Relaxed structures from a DFT study of gaseous HfCl4(NMe3); name: tetrachloro(trimethylamine)hafnium

They can include metastable forms and fragments. An ion may have rearranged or come apart. Learned potentials proposed many of the starting structures.

The neutral form of HfCl4(NMe3) (3 C, 4 Cl, 9 H, 1 Hf and 1 N atoms, singlet), relaxed in ωB97X-D3(BJ):
18
pbc="F F F"
Hf 1.549 1.029 0.953
Cl 0.853 -0.169 2.859
Cl 3.285 2.179 2.034
Cl 2.925 -0.045 -0.628
Cl 0.356 2.954 0.304
C -0.34 0.202 -1.596
N -0.268 -0.177 -0.165
C -1.568 0.141 0.469
C -0.049 -1.64 -0.079
H 0.608 -0.044 -2.091
H -1.159 -0.348 -2.09
H -0.524 1.279 -1.683
H -2.38 -0.408 -0.039
H -1.761 1.218 0.397
H -1.544 -0.151 1.527
H -0.013 -1.946 0.974
H 0.901 -1.9 -0.563
H -0.872 -2.175 -0.584

The cation of HfCl4(NMe3) (3 C, 4 Cl, 9 H, 1 Hf and 1 N atoms, charge +1, doublet), relaxed in ωB97X-D3(BJ):
18
pbc="F F F"
Hf 2.236 1.556 1.381
Cl 0.73 2.922 0.257
Cl 3.903 2.711 2.452
Cl 0.935 0.275 2.818
Cl 3.02 0.064 -0.217
C -0.315 -0.159 -1.795
N -0.811 -0.563 -0.501
C -1.818 0.229 0.166
C -0.356 -1.799 0.092
H 0.473 -0.842 -2.135
H -1.159 -0.156 -2.508
H 0.071 0.872 -1.721
H -2.734 -0.38 0.264
H -2.022 1.145 -0.4
H -1.462 0.472 1.181
H -0.799 -1.935 1.085
H 0.745 -1.776 0.158
H -0.638 -2.633 -0.576

The anion of HfCl4(NMe3) (3 C, 4 Cl, 9 H, 1 Hf and 1 N atoms, charge -1, doublet), relaxed in ωB97X-D3(BJ):
18
pbc="F F F"
Hf 1.62 1.034 1.004
Cl 0.458 0.337 3.05
Cl 3.677 1.41 2.238
Cl 2.885 0.445 -1.017
Cl 0.237 2.942 0.247
C -0.38 0.172 -1.606
N -0.291 -0.182 -0.18
C -1.597 0.087 0.443
C 0.027 -1.61 -0.05
H 0.572 -0.049 -2.102
H -1.196 -0.399 -2.093
H -0.58 1.248 -1.697
H -2.395 -0.478 -0.079
H -1.808 1.163 0.383
H -1.569 -0.204 1.5
H 0.091 -1.871 1.016
H 1 -1.808 -0.521
H -0.75 -2.236 -0.536

The neutral form of HfCl3(NMe3) (3 C, 3 Cl, 9 H, 1 Hf and 1 N atoms, doublet), relaxed in ωB97X-D3(BJ):
17
pbc="F F F"
Hf 0.305 -1.779 1.129
Cl 0.722 -2.902 -0.928
Cl 1.711 -0.513 2.573
Cl -0.959 -3.234 2.47
C -0.514 1.265 0.782
N -0.038 0.195 -0.122
C 1.216 0.619 -0.781
C -1.081 -0.055 -1.141
H -0.772 2.167 0.2
H -1.409 0.917 1.32
H 0.265 1.509 1.514
H 1.054 1.545 -1.361
H 1.557 -0.176 -1.457
H 1.984 0.801 -0.018
H -0.73 -0.81 -1.855
H -1.32 0.88 -1.677
H -1.991 -0.428 -0.648

The cation of HfCl3(NMe3) (3 C, 3 Cl, 9 H, 1 Hf and 1 N atoms, charge +1, singlet), relaxed in ωB97X-D3(BJ):
17
pbc="F F F"
Hf 0.479 -1.649 0.993
Cl 1.201 -3.086 -0.643
Cl 2.123 -0.974 2.443
Cl -1.479 -2.276 2.007
C -0.552 1.193 0.868
N -0.053 0.182 -0.109
C 1.166 0.687 -0.805
C -1.116 -0.156 -1.099
H -0.819 2.12 0.336
H -1.443 0.804 1.381
H 0.234 1.416 1.604
H 0.918 1.601 -1.368
H 1.536 -0.076 -1.506
H 1.945 0.921 -0.066
H -0.739 -0.909 -1.805
H -1.402 0.749 -1.657
H -2 -0.547 -0.574

The anion of HfCl3(NMe3) (3 C, 3 Cl, 9 H, 1 Hf and 1 N atoms, charge -1, singlet), relaxed in ωB97X-D3(BJ):
17
pbc="F F F"
Hf 0.258 -1.869 1.19
Cl -0.095 -2.97 -0.96
Cl 1.221 -0.33 2.825
Cl 0.303 -3.842 2.553
C -0.543 1.362 0.703
N -0.091 0.242 -0.14
C 1.237 0.531 -0.699
C -1.07 0.076 -1.227
H -0.695 2.267 0.081
H -1.489 1.082 1.189
H 0.196 1.565 1.485
H 1.212 1.448 -1.322
H 1.566 -0.32 -1.314
H 1.956 0.666 0.122
H -0.728 -0.692 -1.927
H -1.211 1.038 -1.76
H -2.028 -0.255 -0.799
